Relaxed point defects in Ti2B2In (P-6m2)

Each is one defect in a periodic cell, named by the atoms that it adds and removes. Nearby atoms may have rearranged, and its site needn't be the most stable one. Unless it was free, the lattice is the bulk crystal's, which may come from another functional.

One interstitial H atom (B14HIn7Ti14), relaxed in r2SCAN with the lattice free:
36
Lattice="0 0 -7.9027 -6.1482 -5.3245 0 -1.5371 7.9868 0" pbc="T T T"
B -6.127 3.538 -7.843
Ti -4.591 -2.662 -6.387
Ti -6.127 -0.025 -6.406
Ti -3.053 -0.011 -6.397
Ti -7.673 2.645 -6.387
Ti -4.579 2.646 -6.387
Ti -1.527 2.658 -6.406
Ti -3.041 5.32 -6.406
In -6.179 -3.53 -4.014
In -4.577 -0.921 -3.969
In -1.503 -0.877 -3.969
In -6.128 1.703 -4.014
In -3.078 1.764 -3.969
In -1.516 4.426 -3.98
In -4.537 4.455 -4.014
H -6.127 3.538 -2.335
Ti -4.589 -2.702 -1.56
Ti -6.126 -0.014 -1.558
Ti -3.053 -0.011 -1.556
Ti -7.639 2.666 -1.56
Ti -4.615 2.665 -1.56
Ti -1.518 2.652 -1.558
Ti -3.051 5.315 -1.558
B -6.125 -3.563 -0.02
B -6.125 -1.788 -0.032
B -3.053 -1.785 -0.028
B -4.588 -0.9 -0.028
B -1.516 -0.897 -0.028
B -4.589 0.876 -0.028
B -1.516 0.875 -0.028
B -6.125 1.766 -0.02
B -3.054 1.763 -0.028
B -3.055 3.538 -0.032
B -4.593 4.426 -0.02
B -1.516 4.426 -0.033
B -1.515 6.203 -0.032
